Relaxed structures from a DFT study of Rh on Mo's site in free-standing monolayer 2H-MoSe2

They can include metastable forms and reference structures, such as a clean host or a free molecule. Learned potentials proposed many of the starting structures, and made any amorphous part.

A slab (Mo35RhSe72, net moment 1 μB), relaxed in HSE06:
108
Lattice="19.6876 0 0 -9.8438 17.05 0 0 0 19" pbc="T T F"
Se 9.845 1.894 7.849
Se -1.638 4.758 7.834
Se 1.639 4.762 7.833
Se -3.283 7.582 7.849
Se 3.282 7.583 7.849
Se 6.563 7.578 7.849
Se 13.125 7.578 7.849
Se -4.919 10.416 7.849
Se -1.639 10.42 7.848
Se 1.638 10.42 7.848
Se 4.917 10.415 7.849
Se 6.538 13.248 7.833
Se -6.542 13.253 7.836
Se 0 13.258 7.848
Se -4.897 16.087 7.832
Se -1.634 16.1 7.849
Se 1.636 16.1 7.849
Se 4.901 16.087 7.834
Se 0.005 1.895 7.895
Se 3.291 1.901 7.853
Se 6.57 1.893 7.851
Se 13.119 1.892 7.851
Se 16.397 1.897 7.852
Se 4.925 4.742 7.851
Se 8.205 4.736 7.85
Se 11.485 4.736 7.85
Se 14.764 4.741 7.851
Se -0.001 7.587 7.851
Se 9.844 7.577 7.85
Se 8.198 10.415 7.851
Se 11.487 10.416 7.851
Se -3.272 13.255 7.851
Se 3.273 13.256 7.851
Se 9.843 13.252 7.852
Se -8.197 16.106 7.894
Se 8.21 16.106 7.905
Rh 0.006 0.002 9.501
Mo 3.358 0.002 9.5
Mo 9.845 0 9.5
Mo 16.338 0.001 9.5
Mo 4.933 2.847 9.5
Mo 8.207 2.841 9.5
Mo 11.482 2.841 9.5
Mo 14.757 2.845 9.5
Mo 1.679 2.902 9.5
Mo 18.007 2.896 9.5
Mo -3.278 5.691 9.5
Mo 0.001 5.692 9.5
Mo 3.278 5.692 9.5
Mo 6.564 5.686 9.5
Mo 9.844 5.683 9.5
Mo 13.124 5.686 9.5
Mo -4.923 8.525 9.5
Mo -1.643 8.53 9.5
Mo 1.642 8.53 9.5
Mo 4.922 8.524 9.5
Mo 8.202 8.522 9.5
Mo 11.486 8.523 9.5
Mo -6.555 11.366 9.5
Mo -3.278 11.362 9.5
Mo 0 11.366 9.5
Mo 3.277 11.361 9.5
Mo 6.552 11.364 9.5
Mo 9.842 11.357 9.5
Mo 8.169 14.146 9.5
Mo 11.511 14.149 9.5
Mo -4.912 14.204 9.5
Mo -1.634 14.206 9.5
Mo 1.635 14.206 9.5
Mo 4.914 14.203 9.5
Mo -3.273 17.042 9.5
Mo 3.275 17.041 9.5
Se 0.005 1.894 11.104
Se 3.291 1.901 11.146
Se 6.57 1.893 11.149
Se 13.119 1.892 11.149
Se 16.397 1.897 11.148
Se 4.925 4.742 11.149
Se 8.204 4.736 11.149
Se 11.484 4.736 11.15
Se 14.764 4.741 11.149
Se 0 7.587 11.149
Se 9.844 7.577 11.15
Se 8.198 10.415 11.149
Se 11.487 10.415 11.149
Se -3.272 13.255 11.15
Se 3.273 13.255 11.149
Se 9.843 13.252 11.149
Se -8.198 16.107 11.105
Se 8.21 16.106 11.096
Se 9.844 1.894 11.151
Se -1.638 4.758 11.165
Se 1.639 4.762 11.166
Se -3.283 7.582 11.151
Se 3.282 7.583 11.151
Se 6.563 7.577 11.151
Se 13.125 7.578 11.151
Se -4.919 10.416 11.151
Se -1.639 10.42 11.152
Se 1.638 10.42 11.152
Se 4.917 10.415 11.151
Se 6.538 13.248 11.167
Se -6.542 13.253 11.164
Se 0 13.258 11.153
Se -4.897 16.087 11.168
Se -1.634 16.1 11.151
Se 1.636 16.1 11.152
Se 4.901 16.088 11.166

A slab (Mo35RhSe72, charge -1), relaxed in r2SCAN+rVV10:
108
Lattice="19.822 0 0 -9.911 17.1663 0 0 0 19" pbc="T T F"
Se 8.061 16.098 7.641
Se 6.558 13.304 7.816
Se 4.89 16.193 7.816
Se 6.591 1.906 7.933
Se 9.901 1.906 7.898
Se 13.207 1.908 7.87
Se 16.545 1.938 7.859
Se -1.635 4.801 7.907
Se 1.655 4.773 7.94
Se 4.946 4.754 7.933
Se 8.251 4.763 7.906
Se 11.561 4.77 7.887
Se 14.871 4.776 7.885
Se -3.3 7.636 7.894
Se 0.003 7.634 7.912
Se 3.3 7.625 7.909
Se 6.602 7.62 7.898
Se 9.911 7.626 7.888
Se 13.217 7.63 7.886
Se -4.947 10.49 7.894
Se -1.652 10.49 7.897
Se 1.642 10.483 7.892
Se 4.939 10.474 7.877
Se 8.256 10.482 7.87
Se 11.572 10.49 7.885
Se -6.57 13.349 7.908
Se -0.011 13.345 7.892
Se 3.27 13.332 7.86
Se -3.297 13.351 7.912
Se 9.951 13.358 7.859
Se -4.949 16.212 7.939
Se -1.656 16.211 7.909
Se 1.63 16.206 7.877
Se -0.012 1.893 8.042
Se 3.277 1.891 8.006
Se -8.276 16.209 8.042
Mo 8.22 14.278 9.415
Mo 6.565 17.145 9.414
Mo 11.565 2.86 9.541
Mo 14.863 2.854 9.523
Mo 9.913 5.723 9.549
Mo 13.216 5.723 9.542
Mo -4.955 8.583 9.548
Mo 8.259 8.585 9.541
Mo 11.565 8.583 9.542
Mo 3.296 11.441 9.537
Mo 6.591 11.431 9.522
Mo 9.904 11.444 9.524
Mo 1.646 14.299 9.537
Mo 4.933 14.292 9.487
Mo 3.284 17.158 9.521
Mo -1.688 2.93 9.583
Mo 4.962 2.864 9.609
Mo 8.262 2.859 9.568
Mo -3.305 5.736 9.554
Mo 0.005 5.748 9.587
Mo 3.308 5.742 9.587
Mo 6.608 5.725 9.568
Mo -1.654 8.591 9.559
Mo 1.652 8.593 9.564
Mo 4.954 8.588 9.554
Mo -6.595 11.435 9.554
Mo -3.297 11.437 9.559
Mo -0.001 11.443 9.553
Mo -8.217 14.238 9.583
Mo -4.929 14.296 9.587
Mo -1.642 14.3 9.564
Mo -3.283 17.159 9.587
Mo 0.004 17.162 9.554
Mo 1.634 2.939 9.654
Mo -6.547 17.11 9.654
Rh 0.514 0.296 9.83
Se 8.417 16.304 10.905
Se 6.611 13.376 11.138
Se 4.979 16.203 11.138
Se 6.63 1.907 11.243
Se 9.927 1.905 11.21
Se 13.221 1.896 11.185
Se 16.512 1.851 11.159
Se -1.673 4.817 11.243
Se 4.967 4.787 11.243
Se 8.27 4.774 11.216
Se 11.569 4.766 11.199
Se 14.863 4.753 11.194
Se -3.312 7.638 11.212
Se 6.614 7.644 11.21
Se 9.912 7.635 11.199
Se 13.211 7.627 11.201
Se -0.003 7.66 11.229
Se 3.312 7.659 11.227
Se -4.952 10.478 11.212
Se -1.647 10.492 11.217
Se 1.656 10.504 11.211
Se 4.956 10.505 11.199
Se 8.253 10.501 11.186
Se 11.548 10.494 11.194
Se -6.574 13.308 11.243
Se -3.278 13.332 11.229
Se 0.015 13.348 11.211
Se 3.312 13.356 11.182
Se 9.86 13.373 11.16
Se -1.621 16.204 11.227
Se 1.665 16.205 11.198
Se 3.32 1.916 11.277
Se 1.664 4.849 11.277
Se -4.879 16.182 11.277
Se -0.019 2.082 11.359
Se -8.117 16.107 11.359

A slab (Mo35RhSe72, charge -1), relaxed in r2SCAN+rVV10:
108
Lattice="19.822 0 0 -9.911 17.1663 0 0 0 19" pbc="T T F"
Se 8.088 16.037 7.604
Se 13.243 1.902 7.841
Se 16.61 1.903 7.844
Se 14.897 4.757 7.85
Se 9.918 7.607 7.849
Se 8.246 10.45 7.831
Se 4.932 10.47 7.838
Se 11.581 10.462 7.845
Se 3.272 13.335 7.825
Se 6.563 13.276 7.776
Se 9.937 13.28 7.793
Se 1.637 16.21 7.844
Se 4.92 16.185 7.791
Se 6.583 1.911 7.896
Se 9.91 1.903 7.862
Se -1.62 4.811 7.899
Se 1.671 4.831 7.909
Se 4.949 4.763 7.899
Se 8.257 4.755 7.871
Se 11.577 4.755 7.852
Se -3.295 7.643 7.86
Se 3.301 7.646 7.877
Se 6.6 7.61 7.863
Se 13.23 7.613 7.85
Se 0.002 7.66 7.877
Se -4.956 10.495 7.854
Se -1.663 10.507 7.862
Se 1.635 10.497 7.858
Se -6.614 13.358 7.857
Se -3.329 13.369 7.876
Se -0.023 13.359 7.855
Se -5.014 16.232 7.897
Se -1.679 16.221 7.873
Se 3.264 1.92 7.967
Se 0.053 2.006 7.961
Se -8.447 16.243 8.048
Mo 8.255 14.196 9.38
Mo 6.636 17.089 9.382
Mo 6.589 0 9.544
Mo 11.584 2.849 9.505
Mo 14.911 2.84 9.493
Mo 8.266 2.853 9.531
Mo -3.304 5.742 9.522
Mo 6.612 5.718 9.535
Mo 9.924 5.707 9.512
Mo 13.236 5.703 9.506
Mo -4.953 8.585 9.511
Mo -1.655 8.608 9.527
Mo 1.649 8.612 9.533
Mo 4.955 8.592 9.521
Mo 8.261 8.56 9.503
Mo 11.573 8.559 9.503
Mo -6.603 11.441 9.512
Mo 3.295 11.445 9.502
Mo 6.582 11.413 9.483
Mo 9.902 11.4 9.481
Mo -3.315 11.45 9.52
Mo -0.011 11.459 9.518
Mo 11.524 14.193 9.527
Mo -4.98 14.314 9.54
Mo -1.663 14.311 9.523
Mo 1.643 14.303 9.5
Mo 4.945 14.281 9.45
Mo -0.002 17.164 9.515
Mo 3.307 17.154 9.487
Mo -1.588 2.915 9.566
Mo 4.957 2.874 9.575
Mo 1.647 2.999 9.632
Mo 0.019 5.788 9.562
Mo 3.322 5.769 9.559
Mo -6.627 17.14 9.598
Rh 0.359 0.456 9.782
Se 8.44 16.23 10.882
Se 16.57 1.817 11.118
Se 13.253 1.888 11.148
Se 8.247 10.471 11.146
Se 6.617 13.349 11.103
Se 9.85 13.298 11.135
Se 3.313 13.36 11.144
Se 5.006 16.192 11.096
Se 3.312 1.927 11.242
Se 6.622 1.905 11.204
Se 9.935 1.9 11.172
Se 14.884 4.737 11.163
Se -1.664 4.838 11.2
Se 4.974 4.792 11.214
Se 8.278 4.764 11.181
Se 11.583 4.752 11.163
Se -3.312 7.649 11.178
Se 6.616 7.636 11.176
Se 9.92 7.617 11.162
Se 13.222 7.612 11.163
Se -0.006 7.693 11.205
Se 3.316 7.684 11.199
Se -4.964 10.488 11.173
Se -1.661 10.515 11.18
Se 1.65 10.524 11.177
Se 4.952 10.505 11.167
Se 11.555 10.47 11.151
Se -6.625 13.327 11.199
Se -3.316 13.355 11.18
Se -0.001 13.364 11.172
Se -8.259 16.157 11.244
Se -4.954 16.203 11.221
Se -1.649 16.214 11.182
Se 1.668 16.208 11.158
Se 1.682 4.907 11.257
Se 0.018 2.193 11.396

A slab (Mo35RhSe72, charge -1, net moment 2 μB), relaxed in r2SCAN+rVV10:
108
Lattice="19.822 0 0 -9.911 17.1663 0 0 0 19" pbc="T T F"
Se 8.058 16.097 7.641
Se 6.558 13.305 7.815
Se 4.889 16.193 7.814
Se 6.588 1.905 7.935
Se 9.899 1.907 7.898
Se 13.208 1.91 7.871
Se 16.548 1.938 7.861
Se -1.635 4.804 7.908
Se 1.651 4.767 7.944
Se 4.944 4.753 7.935
Se 8.249 4.763 7.907
Se 11.56 4.77 7.887
Se 14.873 4.778 7.885
Se -3.299 7.638 7.894
Se 0.004 7.633 7.913
Se 3.299 7.623 7.91
Se 6.601 7.62 7.898
Se 9.91 7.627 7.888
Se 13.217 7.631 7.887
Se -4.946 10.49 7.894
Se -1.652 10.491 7.897
Se 1.641 10.482 7.891
Se 4.939 10.473 7.877
Se 8.258 10.484 7.872
Se 11.574 10.491 7.886
Se -6.568 13.348 7.909
Se -0.012 13.346 7.891
Se 3.27 13.332 7.86
Se -3.299 13.353 7.913
Se 9.952 13.362 7.862
Se -4.957 16.213 7.943
Se -1.66 16.212 7.909
Se 1.628 16.207 7.876
Se 3.274 1.89 8.008
Se -0.019 1.88 8.052
Se -8.291 16.21 8.052
Mo 8.218 14.272 9.417
Mo 6.557 17.145 9.415
Mo 11.564 2.86 9.54
Mo 14.865 2.857 9.524
Mo 9.912 5.723 9.549
Mo 13.216 5.723 9.542
Mo -4.955 8.584 9.548
Mo 8.259 8.585 9.541
Mo 11.564 8.584 9.542
Mo 3.296 11.44 9.536
Mo 6.59 11.432 9.521
Mo 9.907 11.445 9.525
Mo 1.644 14.3 9.536
Mo 4.933 14.293 9.486
Mo 3.284 17.157 9.521
Mo -1.685 2.939 9.589
Mo 4.959 2.863 9.612
Mo 8.261 2.86 9.568
Mo -3.305 5.74 9.555
Mo 0.003 5.748 9.589
Mo 3.306 5.74 9.588
Mo 6.607 5.724 9.569
Mo -1.653 8.593 9.56
Mo 1.652 8.593 9.564
Mo 4.953 8.587 9.554
Mo -6.592 11.434 9.555
Mo -3.296 11.438 9.559
Mo -0.001 11.444 9.553
Mo -8.209 14.238 9.589
Mo -4.931 14.295 9.589
Mo -1.643 14.3 9.564
Mo -3.287 17.159 9.588
Mo 0.002 17.163 9.553
Mo 1.636 2.932 9.659
Mo -6.554 17.117 9.659
Rh 0.474 0.273 9.845
Se 8.393 16.29 10.933
Se 6.609 13.376 11.139
Se 4.977 16.202 11.139
Se 16.511 1.848 11.159
Se 6.628 1.907 11.244
Se 9.926 1.906 11.209
Se 13.221 1.897 11.184
Se -1.675 4.825 11.249
Se 4.965 4.787 11.244
Se 8.269 4.774 11.217
Se 11.568 4.766 11.199
Se 14.863 4.755 11.194
Se -3.313 7.641 11.213
Se 6.614 7.644 11.21
Se 9.911 7.635 11.199
Se 13.21 7.627 11.2
Se -0.003 7.661 11.23
Se 3.311 7.659 11.227
Se -4.95 10.477 11.213
Se -1.647 10.494 11.217
Se 1.656 10.505 11.211
Se 4.955 10.505 11.198
Se 8.253 10.502 11.184
Se 11.549 10.494 11.194
Se -6.57 13.303 11.248
Se -3.277 13.333 11.229
Se 0.015 13.349 11.21
Se 3.311 13.356 11.18
Se 9.856 13.374 11.161
Se -1.623 16.205 11.227
Se 1.664 16.205 11.197
Se 3.318 1.916 11.283
Se 1.662 4.846 11.279
Se -4.883 16.182 11.279
Se -0.024 2.076 11.359
Se -8.125 16.108 11.359

A slab (Mo35RhSe72, charge -1), relaxed in r2SCAN+rVV10:
108
Lattice="19.822 0 0 -9.911 17.1663 0 0 0 19" pbc="T T F"
Se 3.352 1.926 7.832
Se 6.625 1.91 7.847
Se 9.907 1.911 7.842
Se 13.189 1.91 7.847
Se 16.461 1.925 7.832
Se -1.65 4.744 7.827
Se 1.643 4.744 7.826
Se 4.959 4.788 7.846
Se 8.258 4.78 7.844
Se 11.557 4.78 7.844
Se 14.856 4.788 7.846
Se -3.303 7.624 7.843
Se 3.297 7.624 7.843
Se 6.606 7.645 7.843
Se 9.908 7.647 7.845
Se 13.209 7.645 7.843
Se -4.951 10.49 7.843
Se -1.651 10.479 7.841
Se 1.644 10.479 7.841
Se 4.945 10.491 7.843
Se 8.256 10.513 7.846
Se 11.559 10.513 7.846
Se -3.291 13.343 7.845
Se -0.004 13.339 7.84
Se 3.284 13.343 7.845
Se -6.584 13.353 7.835
Se 6.577 13.353 7.836
Se -4.902 16.199 7.814
Se -1.639 16.206 7.839
Se 1.632 16.206 7.839
Se 4.894 16.199 7.813
Se -0.003 7.607 7.852
Se 9.907 13.392 7.855
Se -8.175 16.232 7.871
Se 8.167 16.233 7.872
Se -0.004 1.709 7.994
Mo 3.459 0.052 9.5
Mo 16.354 0.051 9.5
Mo 1.736 2.874 9.499
Mo 4.978 2.881 9.5
Mo 8.267 2.87 9.5
Mo 11.548 2.87 9.5
Mo 14.836 2.881 9.5
Mo 18.077 2.873 9.5
Mo -3.292 5.722 9.5
Mo -0.003 5.685 9.5
Mo 3.285 5.722 9.5
Mo 6.61 5.741 9.5
Mo 9.908 5.737 9.5
Mo 13.205 5.741 9.5
Mo -4.955 8.586 9.5
Mo -1.656 8.576 9.5
Mo 1.649 8.576 9.5
Mo 4.948 8.586 9.5
Mo 8.256 8.603 9.5
Mo 11.559 8.603 9.5
Mo -3.297 11.436 9.5
Mo -0.003 11.434 9.5
Mo 3.29 11.436 9.5
Mo -6.598 11.452 9.5
Mo 6.592 11.452 9.5
Mo 9.907 11.472 9.5
Mo -8.207 14.307 9.5
Mo -4.936 14.307 9.5
Mo -1.643 14.3 9.5
Mo 1.635 14.3 9.5
Mo 4.929 14.307 9.5
Mo 8.2 14.307 9.5
Rh 9.906 16.834 9.5
Mo -3.281 17.149 9.5
Mo 3.273 17.149 9.5
Mo -0.004 17.165 9.5
Se -0.004 1.709 11.005
Se -0.003 7.607 11.147
Se 9.908 13.392 11.145
Se -8.175 16.232 11.128
Se 8.167 16.233 11.128
Se 3.352 1.926 11.167
Se 6.625 1.91 11.153
Se 9.907 1.911 11.157
Se 13.189 1.91 11.153
Se 16.462 1.926 11.167
Se -1.65 4.744 11.172
Se 1.643 4.744 11.173
Se 4.959 4.788 11.153
Se 8.258 4.78 11.155
Se 11.557 4.78 11.155
Se 14.856 4.788 11.153
Se -3.303 7.624 11.157
Se 3.297 7.624 11.157
Se 6.606 7.645 11.156
Se 9.908 7.647 11.155
Se 13.209 7.645 11.156
Se -4.951 10.49 11.157
Se -1.651 10.479 11.159
Se 1.644 10.479 11.159
Se 4.945 10.49 11.157
Se 8.256 10.513 11.154
Se 11.559 10.513 11.154
Se -3.291 13.343 11.155
Se -0.004 13.339 11.16
Se 3.284 13.342 11.155
Se -6.584 13.353 11.164
Se 6.577 13.353 11.164
Se -4.902 16.199 11.186
Se -1.639 16.206 11.161
Se 1.632 16.206 11.161
Se 4.894 16.199 11.187

A slab (Mo35RhSe72, charge -1, net moment 4 μB), relaxed in r2SCAN+rVV10:
108
Lattice="19.822 0 0 -9.911 17.1663 0 0 0 19" pbc="T T F"
Se 3.311 1.908 7.85
Se 6.614 1.908 7.846
Se 9.916 1.906 7.844
Se 13.223 1.9 7.846
Se -1.65 4.829 7.813
Se 1.653 4.791 7.839
Se 4.957 4.772 7.847
Se 8.263 4.769 7.845
Se 11.569 4.765 7.846
Se 14.875 4.764 7.846
Se -3.306 7.643 7.844
Se 0.002 7.649 7.843
Se 3.304 7.635 7.842
Se 6.609 7.631 7.845
Se 9.913 7.63 7.845
Se 13.216 7.628 7.844
Se -4.95 10.488 7.842
Se -1.651 10.494 7.84
Se 1.647 10.492 7.84
Se 4.947 10.486 7.841
Se 8.256 10.494 7.846
Se 11.563 10.491 7.845
Se -6.577 13.333 7.836
Se -3.291 13.345 7.841
Se -0.003 13.347 7.84
Se 3.287 13.339 7.843
Se 6.579 13.339 7.829
Se -8.194 16.166 7.829
Se -4.929 16.203 7.84
Se -1.647 16.209 7.841
Se 1.639 16.206 7.842
Se 4.906 16.179 7.809
Se -0.014 1.941 7.871
Se 16.551 1.884 7.875
Se 9.912 13.364 7.852
Se 8.255 16.219 7.901
Rh 0.331 0.116 9.502
Mo 1.674 2.906 9.502
Mo 4.963 2.863 9.501
Mo 8.266 2.861 9.501
Mo 11.568 2.855 9.5
Mo 14.87 2.859 9.5
Mo -1.646 2.984 9.501
Mo -3.298 5.74 9.501
Mo -0.006 5.75 9.501
Mo 3.304 5.735 9.501
Mo 6.61 5.724 9.501
Mo 9.916 5.722 9.501
Mo 13.222 5.722 9.5
Mo -4.957 8.587 9.501
Mo -1.652 8.595 9.501
Mo 1.653 8.593 9.501
Mo 4.954 8.584 9.501
Mo 8.26 8.585 9.501
Mo 11.566 8.583 9.5
Mo -6.596 11.438 9.501
Mo -3.298 11.442 9.501
Mo -0.003 11.444 9.501
Mo 3.293 11.436 9.5
Mo 6.59 11.438 9.5
Mo 9.911 11.445 9.5
Mo -8.214 14.266 9.501
Mo -4.934 14.294 9.501
Mo -1.646 14.301 9.501
Mo 1.639 14.298 9.5
Mo 4.931 14.295 9.5
Mo 8.213 14.251 9.5
Mo 3.288 17.148 9.5
Mo 6.497 17.096 9.5
Mo -6.562 17.152 9.501
Mo -3.289 17.161 9.501
Mo -0.003 17.164 9.5
Se -0.014 1.941 11.132
Se 16.55 1.884 11.127
Se 9.911 13.364 11.149
Se 8.256 16.22 11.098
Se 3.311 1.908 11.154
Se 6.614 1.908 11.157
Se 9.917 1.906 11.157
Se 13.223 1.9 11.155
Se -1.651 4.829 11.19
Se 1.653 4.792 11.164
Se 4.957 4.772 11.156
Se 8.263 4.769 11.156
Se 11.569 4.765 11.155
Se 14.874 4.764 11.155
Se -3.306 7.643 11.158
Se 0.002 7.649 11.159
Se 3.304 7.636 11.16
Se 6.609 7.631 11.157
Se 9.913 7.63 11.156
Se 13.216 7.628 11.157
Se -4.95 10.488 11.16
Se -1.651 10.494 11.161
Se 1.647 10.492 11.161
Se 4.947 10.486 11.16
Se 8.256 10.494 11.155
Se 11.563 10.491 11.156
Se -6.577 13.333 11.166
Se -3.291 13.345 11.16
Se -0.003 13.347 11.161
Se 3.287 13.339 11.157
Se 6.579 13.339 11.172
Se -8.193 16.165 11.174
Se -4.928 16.203 11.163
Se -1.646 16.209 11.16
Se 1.639 16.206 11.159
Se 4.906 16.179 11.191

A slab (Mo35RhSe72, charge -1), relaxed in HSE06:
108
Lattice="19.6876 0 0 -9.8438 17.05 0 0 0 19" pbc="T T F"
Se 3.341 1.914 7.84
Se 9.843 1.898 7.849
Se 16.346 1.915 7.84
Se -1.637 4.707 7.835
Se 1.637 4.707 7.835
Se -1.636 10.405 7.848
Se 1.635 10.405 7.849
Se 0 13.246 7.847
Se -6.532 13.26 7.842
Se 6.532 13.26 7.841
Se -4.86 16.089 7.822
Se -1.623 16.094 7.846
Se 1.622 16.094 7.845
Se 4.859 16.089 7.822
Se 6.587 1.897 7.854
Se 13.099 1.897 7.854
Se 8.207 4.749 7.852
Se 11.48 4.749 7.852
Se 4.931 4.758 7.853
Se 14.756 4.758 7.853
Se -3.278 7.571 7.85
Se 0 7.55 7.86
Se 3.277 7.571 7.85
Se 6.565 7.594 7.85
Se 9.843 7.597 7.852
Se 13.122 7.594 7.85
Se -4.913 10.417 7.85
Se 4.913 10.417 7.85
Se 8.203 10.443 7.854
Se 11.484 10.443 7.853
Se -3.265 13.251 7.852
Se 3.264 13.251 7.852
Se 9.843 13.305 7.864
Se -8.11 16.124 7.882
Se 8.11 16.124 7.882
Se 0 1.679 8.007
Mo 3.446 0.055 9.5
Mo 16.241 0.055 9.5
Mo 1.734 2.846 9.5
Mo 17.953 2.846 9.5
Mo 4.954 2.863 9.5
Mo 8.216 2.851 9.5
Mo 11.471 2.851 9.5
Mo 14.733 2.863 9.5
Mo 0 5.641 9.5
Mo -3.269 5.682 9.5
Mo 3.268 5.682 9.5
Mo 6.57 5.704 9.5
Mo 9.843 5.7 9.5
Mo 13.116 5.704 9.5
Mo -4.918 8.526 9.5
Mo -1.642 8.515 9.5
Mo 1.641 8.515 9.5
Mo 4.917 8.526 9.5
Mo 8.203 8.546 9.5
Mo 11.484 8.546 9.5
Mo -6.548 11.374 9.5
Mo -3.27 11.356 9.5
Mo 0 11.354 9.5
Mo 3.27 11.356 9.5
Mo 6.547 11.373 9.5
Mo 9.844 11.396 9.5
Mo -8.14 14.209 9.5
Mo -4.898 14.208 9.5
Mo -1.627 14.201 9.5
Mo 1.626 14.201 9.5
Mo 4.897 14.208 9.5
Mo 8.139 14.209 9.5
Rh 9.844 16.706 9.5
Mo -3.249 17.033 9.5
Mo 0 17.047 9.5
Mo 3.249 17.033 9.5
Se -0.001 1.68 10.993
Se 6.587 1.897 11.146
Se 13.099 1.897 11.146
Se 8.207 4.749 11.149
Se 11.48 4.749 11.148
Se 4.931 4.758 11.147
Se 14.756 4.758 11.147
Se 0 7.55 11.14
Se 9.844 7.597 11.148
Se 13.122 7.594 11.15
Se 8.203 10.443 11.147
Se 11.484 10.443 11.147
Se -3.265 13.251 11.148
Se 3.264 13.251 11.148
Se 9.843 13.305 11.136
Se -8.11 16.124 11.118
Se 8.11 16.125 11.118
Se 3.34 1.914 11.16
Se 9.843 1.898 11.151
Se 16.346 1.915 11.159
Se -1.637 4.707 11.165
Se 1.637 4.707 11.165
Se -3.278 7.571 11.15
Se 3.277 7.571 11.15
Se 6.565 7.594 11.15
Se -4.913 10.417 11.15
Se -1.636 10.405 11.152
Se 1.635 10.405 11.152
Se 4.913 10.417 11.15
Se 0 13.246 11.153
Se -6.533 13.26 11.159
Se 6.532 13.26 11.159
Se -4.86 16.089 11.178
Se -1.622 16.094 11.155
Se 1.622 16.094 11.155
Se 4.859 16.09 11.178

A slab (Mo35RhSe72, charge -1), relaxed in HSE06:
108
Lattice="19.6876 0 0 -9.8438 17.05 0 0 0 19" pbc="T T F"
Se 8.035 15.916 7.611
Se 4.901 10.4 7.846
Se 8.191 10.375 7.84
Se 3.255 13.248 7.835
Se 6.521 13.184 7.787
Se 9.871 13.18 7.802
Se 4.9 16.077 7.805
Se 6.538 1.898 7.901
Se 9.846 1.89 7.869
Se 13.159 1.889 7.852
Se 16.501 1.888 7.857
Se 4.916 4.731 7.905
Se 8.202 4.722 7.878
Se 11.501 4.721 7.86
Se 14.799 4.724 7.859
Se -1.608 4.784 7.907
Se 1.661 4.806 7.914
Se -3.272 7.594 7.867
Se 0.004 7.614 7.883
Se 3.281 7.597 7.883
Se 6.556 7.557 7.87
Se 9.853 7.552 7.856
Se 13.143 7.558 7.858
Se -4.921 10.424 7.861
Se -1.65 10.439 7.869
Se 1.626 10.43 7.865
Se 11.506 10.386 7.852
Se -6.573 13.268 7.865
Se -3.308 13.281 7.882
Se -0.02 13.272 7.862
Se -4.984 16.123 7.901
Se -1.667 16.113 7.879
Se 1.631 16.102 7.853
Se 3.24 1.908 7.973
Se 0.056 2.003 7.971
Se -8.414 16.14 8.061
Mo 8.206 14.083 9.387
Mo 6.598 16.975 9.396
Mo 6.542 0 9.542
Mo 9.844 -0.002 9.515
Mo 8.211 2.833 9.53
Mo 11.508 2.828 9.507
Mo 14.816 2.822 9.497
Mo -3.28 5.708 9.523
Mo 6.568 5.678 9.534
Mo 9.859 5.666 9.513
Mo 13.149 5.662 9.508
Mo -4.918 8.529 9.511
Mo 4.924 8.534 9.52
Mo 8.206 8.497 9.504
Mo 11.497 8.496 9.503
Mo -1.643 8.553 9.526
Mo 1.64 8.557 9.532
Mo 6.538 11.333 9.486
Mo 9.838 11.315 9.482
Mo -6.556 11.361 9.512
Mo -3.292 11.375 9.519
Mo -0.009 11.385 9.517
Mo 3.275 11.369 9.503
Mo 11.437 14.095 9.528
Mo -4.949 14.22 9.538
Mo -1.652 14.216 9.522
Mo 1.634 14.208 9.501
Mo 4.916 14.186 9.456
Mo 3.291 17.038 9.49
Mo -1.573 2.901 9.569
Mo 4.923 2.855 9.573
Mo 1.639 2.988 9.631
Mo 3.302 5.734 9.557
Mo 0.02 5.756 9.561
Mo -6.586 17.025 9.594
Rh 0.322 0.463 9.784
Se 8.384 16.106 10.887
Se 16.46 1.805 11.119
Se 13.167 1.876 11.143
Se 8.193 10.394 11.139
Se 11.482 10.394 11.145
Se 9.785 13.195 11.131
Se 3.293 13.271 11.139
Se 6.573 13.252 11.102
Se 4.976 16.083 11.095
Se 3.289 1.912 11.232
Se 6.577 1.892 11.195
Se 9.869 1.887 11.165
Se 8.223 4.73 11.173
Se 11.507 4.719 11.157
Se 14.786 4.707 11.159
Se -1.652 4.814 11.193
Se 4.94 4.759 11.205
Se 1.673 4.883 11.249
Se -3.288 7.602 11.171
Se -0.004 7.647 11.197
Se 3.295 7.635 11.191
Se 6.572 7.581 11.168
Se 9.855 7.562 11.156
Se 13.135 7.559 11.156
Se -4.929 10.418 11.165
Se -1.649 10.447 11.172
Se 4.919 10.432 11.161
Se 1.64 10.455 11.17
Se -6.582 13.236 11.19
Se -3.295 13.268 11.171
Se 0 13.277 11.165
Se -8.222 16.05 11.224
Se -4.925 16.094 11.212
Se -1.639 16.105 11.173
Se 1.659 16.1 11.151
Se 0.021 2.195 11.389
